Relaxed structures: Fd-3m ZrMo2(110) on Fm-3m GeTe(110)

2 cells of ZrMo2(110) on 3 of GeTe(110), with [001] along [1-1-2]; the film is strained by −4.0% and −4.0% in the plane and +3.8% along its normal. The learned potential PET-MAD placed the film on the substrate, for up to three pairs of terminations. DFT then relaxed up to 6 Å on each side of the interface, with the rest of the substrate held and the rest of the film rigid, and the same atoms of each slab alone.

The interface (33 Ge, 40 Mo, 33 Te and 20 Zr atoms), relaxed in r2SCAN+rVV10:
126
Lattice="4.2036 5.9447 0 -8.4071 5.9447 0 0 0 48" pbc="T T F"
Te 0.003 2.885 6.598
Te -4.201 8.83 6.598
Te 0.002 8.83 6.598
Ge 0.003 0.172 6.891
Ge -4.2 6.117 6.891
Ge 0.003 6.117 6.891
Ge -2.098 3.04 8.485
Ge 2.106 3.04 8.485
Ge -2.098 8.985 8.485
Te -6.303 5.878 8.728
Te -2.099 5.878 8.728
Te 2.104 5.878 8.728
Te 0 2.919 10.928
Te -4.204 8.864 10.928
Te 0 8.864 10.928
Ge 0.002 0.193 11.011
Ge -4.202 6.138 11.011
Ge 0.002 6.138 11.011
Ge -2.102 2.972 12.964
Ge 2.102 2.972 12.964
Te -6.305 5.945 12.964
Te -2.102 5.945 12.964
Te 2.102 5.945 12.964
Ge -2.102 8.917 12.964
Ge 0 0 15.066
Te -4.204 2.972 15.066
Te 0 2.972 15.066
Ge -4.204 5.945 15.066
Ge 0 5.945 15.066
Te -4.204 8.917 15.066
Ge -2.102 2.972 17.168
Ge 2.102 2.972 17.168
Te -6.305 5.945 17.168
Te -2.102 5.945 17.168
Te 2.102 5.945 17.168
Ge -2.102 8.917 17.168
Ge 0 0 19.27
Te -4.204 2.972 19.27
Te 0 2.972 19.27
Ge -4.204 5.945 19.27
Ge 0 5.945 19.27
Te -4.204 8.917 19.27
Ge -2.102 2.972 21.371
Ge 2.102 2.972 21.371
Te -6.305 5.945 21.371
Te -2.102 5.945 21.371
Te 2.102 5.945 21.371
Ge -2.102 8.917 21.371
Te -0.02 2.928 23.505
Te -4.187 8.897 23.462
Ge -4.166 6.038 23.56
Ge -0.054 6.021 23.577
Te 0.004 8.88 23.599
Ge 0.005 0.083 23.733
Ge 2.109 3.142 25.334
Te -2.116 5.954 25.42
Ge -2.121 9.09 25.474
Ge -2.059 3.237 25.605
Te -6.203 5.894 25.687
Te 2.04 5.839 25.75
Te -0.081 8.57 27.729
Te 0.348 2.607 27.93
Te -4.575 8.62 27.909
Ge -4.212 11.54 28.173
Ge -3.709 5.593 28.279
Ge -0.563 5.579 28.262
Mo -6.192 6.418 28.629
Mo 1.948 4.835 28.673
Mo -2.096 3.512 28.936
Mo -2.207 7.702 29.05
Mo -6.325 8.564 30.307
Zr -4.827 4.087 30.398
Zr 0.558 7.077 30.39
Zr -0.547 1.155 30.466
Mo 0.018 4.105 30.468
Mo -2.136 5.564 30.492
Mo -4.29 7.055 30.488
Zr -3.719 10.025 30.48
Mo -2.159 3.341 31.809
Mo 2.082 4.858 31.764
Mo -6.343 6.321 31.761
Mo -2.104 7.82 31.829
Zr 0.515 2.629 33.18
Zr -3.724 5.593 33.205
Zr -0.542 5.574 33.201
Mo 2.081 7.07 33.192
Zr -4.777 8.55 33.189
Mo -0.029 8.558 33.188
Mo -2.14 10.052 33.2
Mo -4.234 11.533 33.186
Mo -2.134 3.358 34.612
Mo 2.071 4.844 34.612
Mo -6.337 6.331 34.612
Mo -2.133 7.817 34.612
Zr -0.556 1.13 36.003
Zr -4.76 4.102 36.003
Mo -0.032 4.101 36.004
Mo -2.132 5.587 36.004
Mo -4.235 7.073 36.004
Zr 0.494 7.072 36.004
Mo -6.336 8.559 36.004
Zr -3.71 10.044 36.004
Mo -2.141 3.349 37.387
Mo 2.077 4.855 37.386
Mo -6.344 6.322 37.387
Mo -2.127 7.828 37.386
Zr 0.503 2.629 38.746
Zr -3.7 5.601 38.746
Zr -0.564 5.58 38.745
Zr -4.767 8.553 38.745
Mo 2.072 7.072 38.778
Mo -0.031 8.559 38.777
Mo -2.131 10.045 38.778
Mo -4.235 11.531 38.777
Mo -2.108 3.384 40.22
Mo 2.057 4.817 40.223
Mo -6.312 6.356 40.22
Mo -2.147 7.789 40.223
Zr -0.511 1.181 41.417
Zr -4.715 4.153 41.417
Zr 0.463 7.025 41.417
Zr -3.741 9.997 41.417
Mo -0.024 4.104 41.475
Mo -2.12 5.584 41.475
Mo -4.228 7.076 41.475
Mo -6.323 8.557 41.475

The strained slab of Fd-3m ZrMo2(110) alone (40 Mo and 20 Zr atoms), relaxed in r2SCAN+rVV10:
60
Lattice="4.2036 5.9447 0 -8.4071 5.9447 0 0 0 25.6" pbc="T T F"
Mo -2.207 3.251 6.705
Mo 2.134 4.937 6.707
Mo -6.413 6.226 6.705
Mo -2.069 7.903 6.708
Mo -0.034 4.096 7.817
Mo -2.135 5.582 7.818
Mo -4.238 7.069 7.817
Mo -6.339 8.555 7.817
Zr -0.555 1.13 7.895
Zr -4.759 4.103 7.895
Zr 0.488 7.065 7.896
Zr -3.716 10.037 7.897
Mo -2.144 3.342 9.256
Mo 2.078 4.853 9.257
Mo -6.348 6.315 9.257
Mo -2.125 7.826 9.258
Zr 0.498 2.619 10.618
Zr -3.706 5.592 10.618
Zr -0.563 5.576 10.619
Zr -4.767 8.549 10.619
Mo 2.069 7.071 10.657
Mo -0.033 8.557 10.657
Mo -2.135 10.043 10.658
Mo -4.237 11.529 10.657
Mo -2.135 3.355 12.041
Mo 2.069 4.841 12.04
Mo -6.339 6.327 12.041
Mo -2.135 7.813 12.04
Zr -0.558 1.126 13.431
Zr -4.761 4.098 13.431
Mo -0.033 4.097 13.432
Mo -2.134 5.583 13.432
Mo -4.237 7.069 13.432
Zr 0.492 7.068 13.432
Mo -6.338 8.556 13.432
Zr -3.712 10.041 13.432
Mo -2.143 3.346 14.815
Mo 2.075 4.852 14.814
Mo -6.346 6.318 14.815
Mo -2.128 7.824 14.814
Zr 0.502 2.625 16.174
Zr -3.702 5.598 16.174
Zr -0.566 5.577 16.173
Mo 2.071 7.069 16.206
Zr -4.769 8.549 16.173
Mo -0.033 8.556 16.205
Mo -2.133 10.041 16.206
Mo -4.237 11.528 16.205
Mo -2.11 3.38 17.648
Mo -6.314 6.352 17.648
Mo 2.055 4.813 17.651
Mo -2.149 7.786 17.651
Zr -0.513 1.177 18.845
Zr -4.717 4.149 18.845
Zr 0.461 7.021 18.845
Zr -3.743 9.993 18.845
Mo -0.026 4.1 18.903
Mo -2.122 5.581 18.904
Mo -4.23 7.072 18.903
Mo -6.325 8.553 18.904

The interface (33 Ge, 40 Mo, 33 Te and 20 Zr atoms), relaxed in r2SCAN+rVV10:
126
Lattice="4.2036 5.9447 0 -8.4071 5.9447 0 0 0 50.4" pbc="T T F"
Te 0.003 2.885 7.171
Te -4.201 8.83 7.171
Te 0.002 8.83 7.171
Ge 0.003 0.172 7.464
Ge -4.2 6.117 7.464
Ge 0.003 6.117 7.464
Ge -2.098 3.04 9.058
Ge 2.106 3.04 9.058
Ge -2.098 8.985 9.058
Te -6.303 5.878 9.301
Te -2.099 5.878 9.301
Te 2.104 5.878 9.301
Te 0 2.919 11.501
Te -4.204 8.864 11.501
Te 0 8.864 11.501
Ge 0.002 0.193 11.584
Ge -4.202 6.138 11.584
Ge 0.002 6.138 11.584
Ge -2.102 2.972 13.537
Ge 2.102 2.972 13.537
Te -6.305 5.945 13.537
Te -2.102 5.945 13.537
Te 2.102 5.945 13.537
Ge -2.102 8.917 13.537
Ge 0 0 15.639
Te -4.204 2.972 15.639
Te 0 2.972 15.639
Ge -4.204 5.945 15.639
Ge 0 5.945 15.639
Te -4.204 8.917 15.639
Ge -2.102 2.972 17.741
Ge 2.102 2.972 17.741
Te -6.305 5.945 17.741
Te -2.102 5.945 17.741
Te 2.102 5.945 17.741
Ge -2.102 8.917 17.741
Ge 0 0 19.843
Te -4.204 2.972 19.843
Te 0 2.972 19.843
Ge -4.204 5.945 19.843
Ge 0 5.945 19.843
Te -4.204 8.917 19.843
Ge -2.102 2.972 21.944
Ge 2.102 2.972 21.944
Te -6.305 5.945 21.944
Te -2.102 5.945 21.944
Te 2.102 5.945 21.944
Ge -2.102 8.917 21.944
Te 0.004 8.886 24.007
Te -4.168 8.889 24.14
Te -0.049 2.944 24.169
Ge -0.017 0.082 24.324
Ge -4.19 6.037 24.306
Ge -0.021 6.053 24.285
Ge -2.172 3.249 26.016
Ge 2.07 3.202 26.043
Ge -2.032 9.162 25.953
Te -6.267 5.919 26.212
Te 2.084 5.91 26.243
Te -2.083 5.939 26.252
Te -0.217 2.554 28.222
Te -4.028 9.078 28.244
Te 0.246 8.287 29.34
Ge 0.719 4.404 29.727
Ge -3.635 6.87 29.69
Ge -3.788 11.31 29.749
Mo -1.601 3.26 30.721
Mo 0.519 1.762 30.83
Mo -3.732 4.666 30.937
Zr -2.164 9.203 30.936
Zr -1.161 6.144 30.961
Mo -5.852 6.169 30.968
Zr 2.145 6.28 30.97
Zr -5.354 9.107 30.954
Mo 0.474 3.977 32.33
Mo -3.713 6.976 32.338
Mo 0.46 8.381 32.264
Mo -3.752 11.351 32.367
Zr -1.084 1.764 33.664
Zr -5.291 4.699 33.71
Zr -2.174 4.678 33.674
Mo 2.567 4.704 33.719
Mo 0.478 6.193 33.704
Zr -6.361 7.663 33.708
Mo -1.618 7.671 33.712
Mo -3.727 9.151 33.734
Mo 0.471 3.963 35.117
Mo -3.718 6.931 35.121
Mo 0.482 8.403 35.104
Mo -3.736 11.393 35.121
Mo 0.476 1.725 36.525
Mo -1.627 3.211 36.525
Mo -3.728 4.697 36.525
Mo -5.831 6.183 36.525
Zr -1.102 6.182 36.525
Zr 2.052 6.184 36.524
Zr -5.305 9.155 36.525
Zr -2.152 9.157 36.524
Mo 0.475 3.955 37.917
Mo -3.729 6.927 37.917
Mo 0.475 8.413 37.917
Mo -3.728 11.385 37.917
Zr -1.102 1.725 39.308
Zr -5.306 4.697 39.308
Zr -2.149 4.703 39.305
Mo 2.579 4.698 39.29
Mo 0.478 6.184 39.29
Zr -6.352 7.676 39.305
Mo -1.624 7.67 39.29
Mo -3.725 9.157 39.29
Mo 0.484 3.966 40.664
Mo -3.719 6.939 40.664
Mo 0.471 8.405 40.665
Mo -3.733 11.377 40.665
Zr -1.093 6.192 42.031
Zr 2.049 6.178 42.032
Zr -5.297 9.165 42.031
Zr -2.154 9.151 42.032
Mo 0.48 1.725 42.086
Mo -1.624 3.211 42.086
Mo -3.724 4.698 42.086
Mo -5.827 6.183 42.086
Mo 0.508 3.992 43.257
Mo -3.695 6.964 43.257
Mo 0.453 8.372 43.262
Mo -3.751 11.345 43.262

The strained slab of Fd-3m ZrMo2(110) alone (40 Mo and 20 Zr atoms), relaxed in r2SCAN+rVV10:
60
Lattice="4.2036 5.9447 0 -8.4071 5.9447 0 0 0 25.6" pbc="T T F"
Mo 0.515 1.66 6.606
Mo -1.52 3.237 6.605
Mo -3.685 4.632 6.605
Mo -5.723 6.209 6.606
Zr -1.131 6.151 6.704
Zr 2.103 6.266 6.704
Zr -5.335 9.123 6.704
Zr -2.099 9.238 6.704
Mo 0.508 3.984 7.953
Mo -3.696 6.956 7.952
Mo 0.49 8.417 7.953
Mo -3.713 11.389 7.952
Zr -1.065 1.762 9.351
Zr -5.268 4.734 9.351
Zr -2.143 4.696 9.351
Mo 2.584 4.717 9.373
Mo 0.49 6.215 9.373
Zr -6.347 7.668 9.351
Mo -1.62 7.69 9.373
Mo -3.713 9.187 9.373
Mo 0.493 3.976 10.789
Mo -3.71 6.949 10.789
Mo 0.492 8.433 10.789
Mo -3.712 11.405 10.789
Mo 0.493 1.746 12.19
Mo -1.61 3.232 12.19
Mo -3.71 4.718 12.19
Mo -5.813 6.205 12.19
Zr -1.084 6.204 12.19
Zr 2.07 6.206 12.189
Zr -5.288 9.176 12.19
Zr -2.134 9.178 12.189
Mo 0.492 3.976 13.582
Mo -3.711 6.949 13.582
Mo 0.493 8.434 13.582
Mo -3.711 11.407 13.582
Zr -1.085 1.746 14.973
Zr -5.288 4.719 14.973
Zr -2.131 4.725 14.97
Mo 2.597 4.719 14.955
Mo 0.496 6.206 14.955
Zr -6.335 7.697 14.97
Mo -1.607 7.692 14.955
Mo -3.708 9.178 14.955
Mo 0.502 3.988 16.329
Mo -3.702 6.96 16.329
Mo 0.488 8.426 16.33
Mo -3.716 11.399 16.33
Zr -1.076 6.214 17.696
Zr 2.067 6.2 17.697
Zr -5.279 9.186 17.696
Zr -2.137 9.172 17.697
Mo 0.497 1.747 17.751
Mo -1.606 3.232 17.751
Mo -3.706 4.719 17.751
Mo -5.81 6.204 17.751
Mo 0.526 4.013 18.922
Mo -3.678 6.985 18.922
Mo 0.47 8.394 18.927
Mo -3.733 11.366 18.927

The interface (33 Ge, 40 Mo, 33 Te and 20 Zr atoms), relaxed in r2SCAN+rVV10:
126
Lattice="4.2036 5.9447 0 -8.4071 5.9447 0 0 0 50.4" pbc="T T F"
Te 0.003 2.885 7.358
Te -4.201 8.83 7.358
Te 0.002 8.83 7.358
Ge 0.003 0.172 7.651
Ge -4.2 6.117 7.651
Ge 0.003 6.117 7.651
Ge -2.098 3.04 9.245
Ge 2.106 3.04 9.245
Ge -2.098 8.985 9.245
Te -6.303 5.878 9.487
Te -2.099 5.878 9.487
Te 2.104 5.878 9.487
Te 0 2.919 11.688
Te -4.204 8.864 11.688
Te 0 8.864 11.688
Ge 0.002 0.193 11.771
Ge -4.202 6.138 11.771
Ge 0.002 6.138 11.771
Ge -2.102 2.972 13.724
Ge 2.102 2.972 13.724
Te -6.305 5.945 13.724
Te -2.102 5.945 13.724
Te 2.102 5.945 13.724
Ge -2.102 8.917 13.724
Ge 0 0 15.825
Te -4.204 2.972 15.825
Te 0 2.972 15.825
Ge -4.204 5.945 15.825
Ge 0 5.945 15.825
Te -4.204 8.917 15.825
Ge -2.102 2.972 17.927
Ge 2.102 2.972 17.927
Te -6.305 5.945 17.927
Te -2.102 5.945 17.927
Te 2.102 5.945 17.927
Ge -2.102 8.917 17.927
Ge 0 0 20.029
Te -4.204 2.972 20.029
Te 0 2.972 20.029
Ge -4.204 5.945 20.029
Ge 0 5.945 20.029
Te -4.204 8.917 20.029
Ge -2.102 2.972 22.131
Ge 2.102 2.972 22.131
Te -6.305 5.945 22.131
Te -2.102 5.945 22.131
Te 2.102 5.945 22.131
Ge -2.102 8.917 22.131
Te -0.003 2.913 24.194
Ge -4.318 6.053 24.307
Ge 0.03 6.052 24.339
Te -4.177 8.877 24.333
Te -0.038 8.884 24.335
Ge 0.034 0.075 24.381
Ge -2.036 3.136 26.138
Ge 2.073 3.219 26.159
Te -2.015 5.862 26.194
Te -6.307 5.981 26.355
Te 2.066 5.991 26.391
Ge -2.05 9.208 26.511
Te -0.001 3.186 28.472
Te -3.994 3.544 28.536
Ge -3.926 6.427 28.634
Te -4.673 9.689 28.552
Ge -0.719 6.437 28.718
Mo 1.682 5.553 29.282
Mo -2.301 8.458 29.251
Ge -6.654 6.764 29.729
Mo 1.827 3.354 30.776
Mo -0.344 4.796 30.807
Mo -4.471 7.827 30.843
Zr -0.79 1.789 30.923
Mo -2.316 6.33 30.889
Zr -4.958 4.859 30.963
Zr 0.301 7.758 30.972
Zr -3.913 10.792 31.041
Mo -2.343 4.072 32.242
Mo 1.854 5.541 32.237
Mo -2.312 8.563 32.245
Mo -6.545 7.084 32.333
Zr 0.283 3.358 33.637
Mo -0.25 0.375 33.686
Mo -2.35 1.845 33.658
Mo -4.418 3.345 33.663
Mo -6.537 4.827 33.697
Zr -3.897 6.335 33.669
Zr -0.767 6.291 33.656
Zr -4.971 9.28 33.658
Mo -2.332 4.085 35.08
Mo 1.87 5.568 35.075
Mo -6.539 7.063 35.091
Mo -2.333 8.554 35.084
Zr -0.761 1.857 36.483
Mo 1.866 3.342 36.483
Zr -4.965 4.829 36.483
Mo -0.237 4.828 36.484
Mo -2.338 6.314 36.483
Mo -4.44 7.8 36.484
Zr 0.288 7.8 36.483
Zr -3.915 10.772 36.483
Mo -2.341 4.084 37.871
Mo 1.867 5.575 37.874
Mo -6.544 7.056 37.871
Mo -2.337 8.547 37.874
Mo -0.205 0.388 39.246
Mo -2.33 1.891 39.246
Mo -4.409 3.36 39.246
Mo -6.533 4.863 39.246
Zr 0.289 3.344 39.265
Zr -3.914 6.317 39.265
Zr -0.769 6.308 39.25
Zr -4.972 9.28 39.25
Mo 1.866 5.574 40.58
Mo -2.337 8.546 40.58
Mo -2.327 4.098 40.746
Mo -6.531 7.07 40.746
Zr 0.241 7.728 41.937
Zr -3.962 10.701 41.937
Zr -0.792 1.813 41.962
Mo 1.853 3.253 42.024
Zr -4.996 4.785 41.962
Mo -0.313 4.783 42.022
Mo -2.35 6.225 42.024
Mo -4.516 7.756 42.022
Mo 1.826 5.502 43.117
Mo -2.378 8.474 43.117

The strained slab of Fd-3m ZrMo2(110) alone (40 Mo and 20 Zr atoms), relaxed in r2SCAN+rVV10:
60
Lattice="4.2036 5.9447 0 -8.4071 5.9447 0 0 0 26.88" pbc="T T F"
Mo 1.933 5.529 6.727
Mo -2.271 8.502 6.727
Zr -0.686 1.827 7.878
Mo 1.943 3.283 7.85
Zr -4.89 4.799 7.878
Mo -0.19 4.791 7.851
Mo -2.26 6.256 7.85
Zr 0.34 7.738 7.919
Mo -4.394 7.764 7.851
Zr -3.863 10.71 7.919
Mo -2.248 4.077 9.136
Mo -6.451 7.05 9.136
Mo 1.969 5.583 9.305
Mo -2.235 8.555 9.305
Mo -0.134 0.368 10.636
Mo -2.246 1.862 10.636
Mo -4.337 3.34 10.636
Zr 0.372 3.323 10.605
Mo -6.45 4.834 10.636
Zr -3.832 6.296 10.605
Zr -0.694 6.275 10.616
Zr -4.898 9.248 10.616
Mo -2.256 4.066 12.032
Mo 1.941 5.543 12.042
Mo -6.46 7.038 12.032
Mo -2.263 8.515 12.042
Zr -0.678 1.84 13.44
Mo 1.949 3.324 13.441
Zr -4.882 4.812 13.44
Mo -0.154 4.811 13.441
Mo -2.255 6.297 13.441
Mo -4.357 7.783 13.441
Zr 0.371 7.782 13.441
Zr -3.832 10.754 13.441
Mo -2.258 4.066 14.828
Mo 1.95 5.558 14.831
Mo -6.461 7.039 14.828
Mo -2.254 8.53 14.831
Mo -0.122 0.37 16.204
Mo -2.247 1.873 16.203
Mo -4.326 3.343 16.204
Zr 0.373 3.327 16.222
Mo -6.45 4.846 16.203
Zr -3.831 6.299 16.222
Zr -0.685 6.29 16.208
Zr -4.889 9.263 16.208
Mo 1.95 5.556 17.537
Mo -2.254 8.528 17.537
Mo -2.244 4.08 17.703
Mo -6.448 7.053 17.703
Zr -0.709 1.795 18.92
Zr -4.913 4.768 18.92
Zr 0.324 7.711 18.894
Zr -3.879 10.683 18.894
Mo 1.936 3.235 18.981
Mo -0.23 4.766 18.979
Mo -2.267 6.208 18.981
Mo -4.433 7.738 18.979
Mo 1.909 5.484 20.074
Mo -2.295 8.456 20.074
